Relaxed structures from a DFT study of the Σ39 (752)[-111] symmetric tilt grain boundary in CsCl-type NiAl

They can include metastable forms and reference structures, such as a clean host or a free molecule. Learned potentials proposed many of the starting structures, and made any amorphous part.

One form of the boundary (70 Al and 70 Ni atoms), relaxed in r2SCAN:
140
Lattice="4.9602 0 0 0 14.6024 0 0 0 23.2247" pbc="T T T"
Al 0.8 4.844 0.369
Ni 3.249 4.842 0.451
Ni 1.49 13.246 0.524
Al 4.017 13.284 0.495
Ni 0.031 7.1 1.022
Al 2.491 7.131 1.118
Al 0.841 1.009 1.243
Ni 3.32 1.055 1.249
Al 4.097 9.297 1.617
Ni 1.569 9.371 1.555
Ni 0.027 3.19 2.068
Al 2.463 3.2 2.172
Ni 3.399 11.61 2.283
Al 0.865 11.658 2.339
Al 4.099 5.433 2.611
Ni 1.572 5.466 2.582
Al 2.426 13.845 2.613
Ni 4.857 13.908 2.597
Ni 1.649 1.35 3.593
Al 4.105 1.435 3.572
Al 0.87 7.584 3.551
Ni 3.365 7.523 3.709
Ni 0.089 9.872 3.685
Al 2.523 9.85 3.674
Al 0.826 13.877 4.728
Ni 3.296 13.965 4.745
Al 2.479 5.397 4.79
Ni 4.951 5.428 4.814
Al 4.09 11.715 4.897
Al 0.808 3.111 5.127
Ni 1.618 11.602 5.071
Ni 3.29 3.036 5.364
Al 4.128 9.008 5.618
Ni 1.663 9.051 5.693
Ni 1.804 0.967 6.149
Al 4.254 0.899 6.236
Al 0.792 6.97 6.484
Ni 3.251 6.972 6.511
Al 2.412 13.112 6.802
Ni 4.863 13.091 6.8
Ni 1.643 4.711 6.95
Al 4.134 4.731 6.998
Al 0.73 10.783 7.277
Ni 3.191 10.754 7.266
Ni 0.164 2.574 7.646
Al 2.602 2.546 7.715
Ni 1.673 8.595 8.145
Al 4.121 8.594 8.183
Al 0.875 0.226 8.347
Ni 3.335 0.186 8.37
Al 2.478 6.36 8.733
Ni 4.956 6.363 8.715
Ni 1.544 12.5 8.986
Al 4.044 12.482 9
Al 0.922 4.167 9.337
Ni 3.416 4.159 9.327
Al 2.431 10.297 9.682
Ni 4.917 10.302 9.675
Ni 1.793 1.908 9.94
Al 4.255 1.906 9.903
Al 0.828 8.071 10.389
Ni 3.279 8.074 10.401
Ni 0.006 14.187 10.581
Al 2.491 14.202 10.608
Ni 1.697 5.836 11.043
Al 4.175 5.832 10.966
Al 0.783 11.928 11.305
Ni 3.247 11.95 11.303
Ni 0.063 3.574 11.597
Al 2.538 3.572 11.606
Al 4.16 9.758 11.981
Al 0.943 1.319 12.108
Ni 3.47 1.357 12.136
Ni 1.711 9.761 12.064
Ni 4.93 7.503 12.634
Al 2.47 7.471 12.73
Ni 1.64 13.547 12.861
Al 4.12 13.593 12.856
Ni 3.391 5.232 13.167
Al 0.863 5.305 13.229
Ni 4.933 11.413 13.68
Al 2.498 11.403 13.784
Ni 1.562 2.993 13.896
Al 4.096 2.944 13.951
Ni 0.103 0.694 14.21
Al 2.534 0.758 14.225
Ni 3.388 9.136 14.194
Al 0.861 9.169 14.224
Al 4.091 7.018 15.163
Al 0.855 13.167 15.184
Ni 3.312 13.252 15.205
Ni 4.871 4.73 15.297
Al 2.437 4.752 15.286
Ni 1.595 7.08 15.322
Al 4.134 0.725 16.34
Ni 1.664 0.637 16.357
Ni 0.009 9.174 16.426
Al 2.481 9.206 16.402
Al 0.87 2.887 16.509
Ni 3.342 3 16.684
Al 4.152 11.492 16.739
Ni 1.67 11.566 16.976
Al 0.832 5.594 17.23
Ni 3.298 5.552 17.305
Ni 3.156 13.636 17.762
Al 0.706 13.703 17.849
Ni 1.709 7.63 18.123
Al 4.168 7.632 18.097
Ni 0.097 1.511 18.412
Al 2.548 1.49 18.414
Al 0.826 9.871 18.61
Ni 3.317 9.891 18.562
Ni 1.769 3.849 18.879
Al 4.23 3.819 18.889
Ni 4.796 12.029 19.259
Al 2.358 12.057 19.327
Al 0.839 6.009 19.796
Ni 3.287 6.008 19.758
Ni 1.625 14.416 19.982
Al 4.085 14.376 19.959
Ni 0.005 8.239 20.328
Al 2.482 8.242 20.346
Al 0.916 2.12 20.612
Ni 3.416 2.103 20.599
Ni 1.544 10.443 20.939
Al 4.039 10.435 20.949
Ni 0.044 4.301 21.287
Al 2.53 4.306 21.294
Al 0.706 12.696 21.516
Ni 3.167 12.695 21.553
Ni 1.682 6.529 22.013
Al 4.132 6.531 22.001
Al 2.469 0.4 22.22
Ni 4.955 0.416 22.193
Al 0.785 8.771 22.578
Ni 3.263 8.767 22.656
Ni 1.713 2.653 22.915
Al 4.177 2.674 22.917
Al 2.422 11.03 23.219
Ni 4.897 11.029 23.21

One form of the boundary (72 Al and 72 Ni atoms), relaxed in r2SCAN:
144
Lattice="4.9602 0 0 0 14.6024 0 0 0 23.9752" pbc="T T T"
Ni 2.533 9.547 0.025
Al 0.056 9.574 -0.001
Ni 0.873 3.356 0.301
Al 3.354 3.372 0.351
Ni 4.192 11.838 0.647
Al 1.703 11.825 0.663
Al 0.069 5.627 0.975
Ni 2.567 5.647 1.076
Ni 0.906 14.074 1.317
Al 3.375 14.089 1.294
Al 1.751 7.89 1.709
Ni 4.224 7.876 1.704
Al 0.014 1.683 1.935
Ni 2.481 1.652 2.03
Ni 0.776 10.076 2.235
Al 3.303 10.141 2.191
Al 1.726 3.925 2.569
Ni 4.228 3.944 2.587
Al 0.075 12.462 2.913
Ni 2.56 12.527 2.914
Ni 0.828 6.187 3.16
Al 3.339 6.149 3.359
Ni 4.176 0.054 3.633
Al 1.664 0.042 3.805
Ni 2.743 8.556 3.995
Ni 0.746 2.258 4.147
Al 0.25 8.444 4.118
Al 3.272 2.331 4.214
Al 1.686 10.741 4.291
Ni 4.136 10.754 4.283
Al 0.532 4.485 4.923
Al 3.329 12.901 5.23
Ni 1.962 6.628 5.305
Ni 0.861 12.82 5.29
Ni 4.511 6.591 5.396
Al 3.091 4.626 5.969
Al 1.654 2.232 6.413
Ni 4.146 2.382 6.427
Al 0.031 10.707 6.405
Ni 2.528 10.729 6.417
Al 3.267 8.39 6.601
Ni 0.809 8.43 6.783
Al 4.913 14.583 6.843
Ni 2.43 14.49 7.04
Al 1.394 6.147 7.499
Ni 3.886 6.201 7.658
Ni 0.933 12.417 7.84
Al 3.369 12.372 7.893
Al 4.89 3.934 8.105
Ni 2.417 3.894 8.174
Ni 4.035 10.043 8.483
Al 1.585 10.068 8.503
Ni 0.765 1.645 8.608
Al 3.261 1.639 8.641
Ni 2.382 7.839 9.094
Al 4.867 7.853 9.1
Ni 4.156 14.074 9.337
Al 1.654 14.07 9.392
Ni 0.719 5.588 9.751
Al 3.192 5.585 9.799
Al 4.952 11.789 10.048
Ni 2.46 11.788 10.085
Al 1.564 3.326 10.376
Ni 4.038 3.317 10.356
Ni 0.738 9.501 10.709
Al 3.217 9.517 10.753
Ni 2.441 1.116 10.989
Al 4.918 1.109 10.992
Al 1.563 7.283 11.393
Ni 4.04 7.272 11.396
Ni 0.792 13.482 11.661
Al 3.272 13.481 11.66
Al 4.904 5.028 11.986
Ni 2.427 5.055 12.013
Al 1.606 11.231 12.339
Ni 4.087 11.247 12.288
Ni 0.768 2.765 12.635
Al 3.257 2.777 12.651
Al 4.891 8.975 12.963
Ni 2.393 8.955 13.064
Al 1.585 0.514 13.282
Ni 4.054 0.528 13.305
Ni 0.736 6.726 13.691
Al 3.209 6.712 13.697
Al 4.947 12.919 13.923
Ni 2.48 12.95 14.017
Al 1.657 4.461 14.179
Ni 4.184 4.526 14.223
Ni 0.733 10.658 14.575
Al 3.234 10.677 14.557
Ni 2.4 2.075 14.901
Al 4.885 2.141 14.9
Ni 4.133 8.416 15.147
Al 1.621 8.454 15.347
Ni 0.784 14.548 15.621
Al 3.296 14.561 15.792
Ni 2.217 6.047 15.983
Al 4.71 6.159 16.106
Ni 4.214 12.345 16.135
Al 1.688 12.271 16.201
Ni 0.824 3.848 16.271
Al 3.274 3.862 16.278
Al 4.428 10.117 16.911
Al 1.631 1.702 17.218
Ni 4.099 1.783 17.277
Ni 2.998 7.974 17.293
Ni 0.449 8.011 17.383
Al 1.869 9.976 17.957
Ni 2.432 3.873 18.405
Al 4.929 3.896 18.393
Ni 0.814 12.22 18.415
Al 3.307 12.37 18.401
Al 1.693 6.212 18.588
Al 0.048 0.02 18.831
Ni 4.151 6.172 18.77
Ni 2.53 0.112 19.028
Al 3.566 8.455 19.486
Ni 1.074 8.401 19.645
Ni 4.027 2.185 19.827
Al 1.591 2.23 19.881
Al 0.071 10.668 20.093
Ni 2.543 10.709 20.162
Al 3.375 4.534 20.491
Ni 0.925 4.56 20.47
Al 1.699 12.963 20.628
Ni 4.195 12.957 20.596
Al 0.093 6.749 21.088
Ni 2.578 6.763 21.081
Ni 0.805 0.528 21.324
Al 3.306 0.533 21.379
Ni 4.241 9.014 21.739
Al 1.768 9.017 21.787
Al 0.009 2.814 22.036
Ni 2.5 2.814 22.073
Ni 0.922 11.285 22.343
Al 3.396 11.277 22.363
Al 1.743 5.085 22.74
Ni 4.223 5.101 22.697
Al 0.042 13.494 22.98
Ni 2.519 13.486 22.977
Ni 0.92 7.331 23.383
Al 3.397 7.32 23.38
Al 1.688 1.121 23.647
Ni 4.169 1.12 23.649

One form of the boundary (70 Al and 70 Ni atoms), relaxed in r2SCAN:
140
Lattice="4.9602 0 0 0 14.6024 0 0 0 23.2227" pbc="T T T"
Ni 1.394 13.677 0.168
Al 3.867 13.678 0.216
Al 2.312 7.508 0.678
Ni 4.794 7.505 0.683
Al 0.5 1.289 0.809
Ni 2.972 1.286 0.841
Ni 1.6 9.794 1.35
Al 4.054 9.8 1.356
Al 2.129 3.513 1.517
Ni 4.602 3.517 1.5
Al 0.657 12.016 1.916
Ni 3.12 12.009 1.973
Ni 1.34 5.74 2.19
Al 3.848 5.78 2.155
Al 2.214 14.245 2.528
Ni 4.705 14.24 2.504
Al 0.742 8.122 2.909
Ni 3.222 8.16 2.924
Ni 1.193 1.819 3.081
Al 3.713 1.807 3.09
Al 2.416 10.372 3.735
Ni 4.952 10.361 3.674
Al 0.474 4.13 3.814
Ni 2.995 4.074 3.757
Ni 1.481 12.634 4.138
Al 3.996 12.589 4.145
Al 2.305 6.299 4.31
Ni 4.748 6.409 4.286
Al 0.487 0.175 4.982
Ni 2.984 0.17 4.958
Ni 4.389 2.384 5.233
Al 1.911 2.457 5.215
Ni 1.656 8.557 5.165
Al 4.096 8.657 5.195
Ni 0.078 12.748 6.333
Al 2.562 12.719 6.319
Al 0.869 6.609 6.401
Ni 3.343 6.651 6.39
Al 4.279 4.397 6.531
Al 0.905 10.429 6.626
Ni 1.841 4.356 6.775
Ni 3.393 10.406 6.927
Al 3.037 2.018 7.37
Ni 0.545 2.136 7.365
Ni 1.89 8.345 7.755
Al 4.341 8.274 7.851
Al 1.151 14.435 7.864
Ni 3.656 14.371 7.885
Ni 0.049 5.924 8.486
Al 2.567 5.979 8.494
Ni 1.795 12.095 8.483
Al 4.311 12.107 8.516
Al 1.055 3.747 9.032
Ni 3.542 3.744 9.001
Ni 0.287 9.966 9.234
Al 2.736 9.953 9.294
Ni 1.999 1.481 9.512
Al 4.477 1.474 9.562
Al 1.018 7.681 10.005
Ni 3.482 7.669 10.043
Ni 0.289 13.81 10.128
Al 2.767 13.824 10.134
Ni 1.75 5.4 10.716
Al 4.25 5.402 10.724
Al 1.149 11.62 10.842
Ni 3.64 11.61 10.834
Ni 0.168 3.158 11.29
Al 2.657 3.151 11.262
Al 4.435 9.384 11.534
Ni 1.972 9.381 11.571
Al 1.093 0.924 11.827
Ni 3.566 0.925 11.78
Ni 0.166 7.097 12.294
Al 2.648 7.095 12.29
Al 4.461 13.313 12.421
Ni 1.988 13.317 12.452
Al 0.906 4.803 12.967
Ni 3.36 4.809 12.961
Ni 0.358 11.085 13.111
Al 2.831 11.089 13.128
Al 4.303 2.586 13.528
Ni 1.84 2.593 13.585
Al 1.112 8.822 13.766
Ni 3.62 8.862 13.802
Ni 0.255 0.362 14.116
Al 2.746 0.358 14.139
Ni 1.738 6.442 14.535
Al 4.218 6.481 14.52
Al 1.247 12.795 14.701
Ni 3.767 12.783 14.693
Ni 0.008 4.242 15.285
Al 2.544 4.23 15.346
Ni 1.965 10.529 15.369
Al 4.486 10.473 15.425
Ni 3.479 1.968 15.749
Al 0.964 2.013 15.757
Ni 0.212 8.193 15.897
Al 2.655 8.304 15.921
Ni 1.977 14.432 16.569
Al 4.473 14.427 16.594
Al 0.865 5.945 16.806
Ni 3.304 6.045 16.777
Al 3.049 12.146 16.827
Ni 0.571 12.219 16.845
Al 2.399 1.883 17.93
Ni 4.882 1.854 17.944
Ni 1.617 7.951 18.001
Al 4.091 7.993 18.012
Al 0.681 10.205 18.142
Al 4.055 4.173 18.237
Ni 3.119 10.247 18.386
Ni 1.567 4.196 18.538
Ni 4.415 12.466 18.976
Al 1.923 12.584 18.981
Ni 3.07 6.257 19.367
Ni 1.304 0.231 19.497
Al 3.809 0.168 19.475
Al 0.619 6.328 19.462
Al 0.649 2.496 20.127
Ni 3.165 2.507 20.094
Al 2.393 8.623 20.105
Ni 4.911 8.678 20.098
Ni 1.418 10.858 20.612
Al 3.905 10.855 20.643
Ni 4.673 4.636 20.846
Al 2.224 4.649 20.906
Ni 2.962 13.121 21.124
Al 0.484 13.128 21.174
Al 3.942 6.921 21.616
Al 2.194 0.778 21.746
Ni 4.671 0.792 21.74
Ni 1.478 6.934 21.655
Al 0.71 9.2 22.335
Ni 3.21 9.202 22.327
Ni 1.32 2.992 22.445
Al 3.811 2.982 22.454
Ni 4.792 11.444 22.901
Al 2.303 11.452 22.874
Al 0.525 5.219 23.145
Ni 2.988 5.222 23.182

The cleaved cell (70 Al and 70 Ni atoms), relaxed in r2SCAN:
140
Lattice="4.9602 0 0 0 14.6024 0 0 0 36.2247" pbc="T T F"
Al 2.538 5.173 6.421
Ni 0.012 5.094 6.559
Al 0.905 2.914 6.888
Ni 3.379 2.973 7.092
Al 4.482 9.196 7.134
Al 4.21 0.707 7.523
Ni 2.043 9.119 7.462
Ni 1.733 0.758 7.707
Al 0.91 6.961 7.826
Ni 3.398 6.974 7.945
Al 2.556 13.074 8.171
Ni 0.09 13.173 8.353
Ni 1.664 4.668 8.651
Al 4.148 4.682 8.658
Ni 3.397 10.816 8.838
Al 0.904 10.852 8.788
Ni 0.089 2.447 9.242
Al 2.557 2.423 9.23
Ni 1.598 8.546 9.72
Al 4.07 8.576 9.676
Al 0.894 0.18 9.876
Ni 3.375 0.171 9.877
Ni 0.058 6.365 10.189
Al 2.518 6.356 10.232
Ni 1.668 12.505 10.51
Al 4.146 12.492 10.479
Al 0.878 4.129 10.898
Ni 3.361 4.111 10.882
Ni 0.001 10.272 11.156
Al 2.478 10.28 11.175
Ni 1.754 1.875 11.458
Al 4.224 1.867 11.455
Ni 3.267 8.045 11.924
Al 0.811 8.05 11.93
Ni 0.032 14.168 12.105
Al 2.519 14.197 12.12
Al 4.172 5.817 12.468
Ni 1.694 5.821 12.553
Al 0.807 11.918 12.796
Ni 3.272 11.953 12.779
Ni 0.023 3.556 13.136
Al 2.501 3.548 13.157
Al 4.16 9.75 13.477
Al 0.93 1.304 13.641
Ni 1.706 9.76 13.556
Ni 3.452 1.333 13.663
Al 2.456 7.463 14.246
Ni 4.917 7.485 14.177
Ni 1.643 13.538 14.367
Al 4.125 13.578 14.369
Ni 3.376 5.228 14.681
Al 0.85 5.284 14.737
Ni 4.95 11.405 15.16
Al 2.512 11.398 15.28
Al 4.07 2.927 15.484
Ni 1.534 2.964 15.455
Ni 0.091 0.676 15.737
Al 2.525 0.733 15.746
Ni 3.384 9.137 15.697
Al 0.856 9.18 15.727
Al 4.069 7.022 16.681
Al 0.86 13.157 16.697
Ni 3.319 13.24 16.721
Ni 4.848 4.729 16.809
Al 2.415 4.753 16.798
Ni 1.571 7.077 16.799
Ni 1.656 0.65 17.873
Al 4.124 0.722 17.858
Ni 0 9.177 17.932
Al 2.471 9.215 17.902
Al 0.848 2.896 18.04
Ni 3.317 2.993 18.175
Al 4.151 11.5 18.272
Ni 1.669 11.574 18.491
Al 0.81 5.598 18.737
Ni 3.275 5.551 18.813
Ni 3.155 13.648 19.286
Al 0.71 13.714 19.364
Ni 1.688 7.633 19.614
Al 4.148 7.634 19.6
Ni 0.085 1.513 19.926
Al 2.535 1.495 19.934
Al 0.816 9.877 20.114
Ni 3.305 9.892 20.069
Ni 1.743 3.843 20.392
Al 4.203 3.814 20.4
Ni 4.801 12.039 20.772
Al 2.36 12.067 20.848
Al 0.805 6.002 21.295
Ni 3.25 6.001 21.265
Ni 1.624 14.422 21.506
Al 4.085 14.383 21.479
Al 2.457 8.242 21.836
Ni 4.941 8.241 21.827
Al 0.887 2.118 22.137
Ni 3.386 2.106 22.125
Ni 1.534 10.443 22.444
Al 4.032 10.448 22.439
Al 2.487 4.295 22.815
Ni 4.953 4.299 22.808
Al 0.716 12.703 23.049
Ni 3.187 12.718 23.075
Ni 1.64 6.527 23.509
Al 4.106 6.533 23.483
Al 2.465 0.401 23.748
Ni 4.947 0.398 23.72
Al 0.781 8.78 24.093
Ni 3.264 8.789 24.106
Ni 1.664 2.635 24.455
Al 4.14 2.639 24.455
Al 2.392 11.028 24.687
Ni 4.865 11.024 24.708
Al 0.806 4.843 25.129
Ni 3.288 4.831 25.157
Ni 1.554 13.274 25.296
Al 4.046 13.297 25.3
Al 2.472 7.112 25.734
Ni 4.954 7.099 25.705
Al 0.782 0.947 26.009
Ni 3.275 0.971 26.034
Al 4.098 9.337 26.349
Ni 1.618 9.354 26.343
Ni 4.959 3.179 26.772
Al 2.45 3.225 26.871
Al 0.762 11.587 26.936
Ni 3.256 11.584 26.919
Ni 1.655 5.528 27.284
Al 4.134 5.435 27.467
Al 2.385 13.799 27.519
Ni 4.854 13.818 27.518
Ni 3.288 7.714 27.899
Al 0.799 7.667 28.083
Ni 1.596 1.366 28.209
Al 4.083 1.512 28.384
Ni 4.933 9.951 28.498
Al 2.45 9.882 28.683
Ni 1.58 12.126 29.087
Al 4.065 12.099 29.302
Ni 3.159 14.288 29.619
Al 0.726 14.321 29.803

The cleaved cell (70 Al and 70 Ni atoms), relaxed in r2SCAN:
140
Lattice="4.9602 0 0 0 14.6024 0 0 0 36.2247" pbc="T T F"
Al 4.422 9.082 6.79
Ni 1.978 9.037 7.094
Al 4.194 0.598 7.272
Ni 1.667 0.536 7.422
Al 0.909 6.903 7.535
Ni 3.363 6.967 7.733
Al 2.529 12.95 7.809
Ni 0.052 13.045 8.015
Al 4.233 4.683 8.089
Ni 1.757 4.729 8.278
Al 0.867 10.755 8.439
Ni 3.357 10.72 8.518
Al 2.591 2.421 8.602
Ni 0.149 2.427 8.737
Ni 1.655 8.525 9.399
Al 4.125 8.529 9.362
Al 0.861 0.107 9.537
Ni 3.326 0.11 9.515
Ni 0.066 6.31 9.841
Al 2.538 6.308 9.893
Al 4.12 12.436 10.138
Ni 1.643 12.432 10.154
Ni 3.425 4.036 10.361
Al 0.927 4.069 10.425
Ni 0.016 10.235 10.832
Al 2.488 10.232 10.853
Ni 1.822 1.84 11.001
Al 4.268 1.828 10.978
Al 0.815 8.001 11.584
Ni 3.276 7.986 11.592
Al 2.511 14.145 11.747
Ni 0.018 14.106 11.759
Al 4.169 5.743 12.06
Ni 1.677 5.764 12.152
Ni 3.256 11.908 12.432
Al 0.796 11.874 12.469
Ni 0.052 3.508 12.668
Al 2.532 3.506 12.691
Al 4.161 9.714 13.136
Al 0.964 1.28 13.203
Ni 3.491 1.311 13.22
Ni 1.709 9.722 13.195
Ni 4.885 7.424 13.807
Al 2.431 7.401 13.885
Ni 1.639 13.507 13.998
Al 4.121 13.532 14.005
Al 0.834 5.217 14.317
Ni 3.361 5.155 14.254
Al 2.479 11.361 14.935
Ni 4.914 11.356 14.904
Ni 1.559 2.944 15.04
Al 4.09 2.909 15.052
Ni 0.104 0.674 15.308
Al 2.542 0.724 15.319
Al 0.838 9.12 15.344
Ni 3.357 9.091 15.321
Al 4.063 6.999 16.306
Al 0.846 13.166 16.312
Ni 3.296 13.232 16.326
Al 2.41 4.743 16.386
Ni 4.842 4.71 16.401
Ni 1.57 7.068 16.441
Al 4.128 0.711 17.436
Ni 1.661 0.642 17.453
Al 2.464 9.21 17.522
Ni 4.952 9.189 17.546
Al 0.845 2.883 17.625
Ni 3.31 2.98 17.762
Al 4.146 11.499 17.874
Ni 1.663 11.57 18.09
Al 0.802 5.585 18.335
Ni 3.269 5.553 18.399
Ni 3.164 13.644 18.886
Al 0.718 13.711 18.967
Ni 1.695 7.624 19.228
Al 4.158 7.634 19.209
Ni 0.073 1.497 19.506
Al 2.527 1.478 19.515
Al 0.825 9.873 19.729
Ni 3.312 9.892 19.682
Ni 1.724 3.831 19.988
Al 4.187 3.806 19.973
Ni 4.816 12.035 20.386
Al 2.373 12.062 20.455
Al 0.813 6.001 20.892
Ni 3.261 6.001 20.856
Ni 1.636 14.408 21.109
Al 4.094 14.373 21.082
Ni 0.014 8.236 21.446
Al 2.482 8.247 21.448
Al 0.875 2.096 21.711
Ni 3.373 2.086 21.692
Ni 1.558 10.441 22.062
Al 4.054 10.442 22.06
Al 2.467 4.285 22.371
Ni 4.93 4.282 22.358
Al 0.736 12.696 22.669
Ni 3.21 12.707 22.688
Ni 1.66 6.549 23.104
Al 4.121 6.546 23.079
Ni 0.003 0.386 23.323
Al 2.477 0.388 23.347
Al 0.798 8.79 23.726
Ni 3.279 8.793 23.738
Ni 1.625 2.619 24.01
Al 4.112 2.616 24.003
Al 2.404 11.021 24.324
Ni 4.872 11.029 24.335
Al 0.773 4.839 24.655
Ni 3.24 4.845 24.658
Ni 1.588 13.279 24.915
Al 4.075 13.292 24.928
Ni 0.017 7.103 25.339
Al 2.478 7.115 25.373
Al 0.809 0.935 25.628
Ni 3.304 0.939 25.64
Ni 1.637 9.326 26.02
Al 4.113 9.341 25.989
Ni 4.921 3.138 26.31
Al 2.435 3.169 26.282
Al 0.782 11.613 26.559
Ni 3.268 11.592 26.553
Ni 1.581 5.426 26.893
Al 4.076 5.416 26.876
Al 2.407 13.833 27.156
Ni 4.879 13.861 27.17
Ni 3.319 7.702 27.641
Al 0.806 7.706 27.753
Ni 1.644 1.509 27.914
Al 4.095 1.51 28.037
Ni 0.003 10.006 28.126
Al 2.476 9.921 28.316
Ni 3.268 3.773 28.43
Al 0.796 3.704 28.637
Ni 1.605 12.161 28.717
Al 4.092 12.117 28.933
Ni 4.855 5.872 28.998
Al 2.422 5.933 29.157
Ni 3.19 14.279 29.275
Al 0.762 14.338 29.435
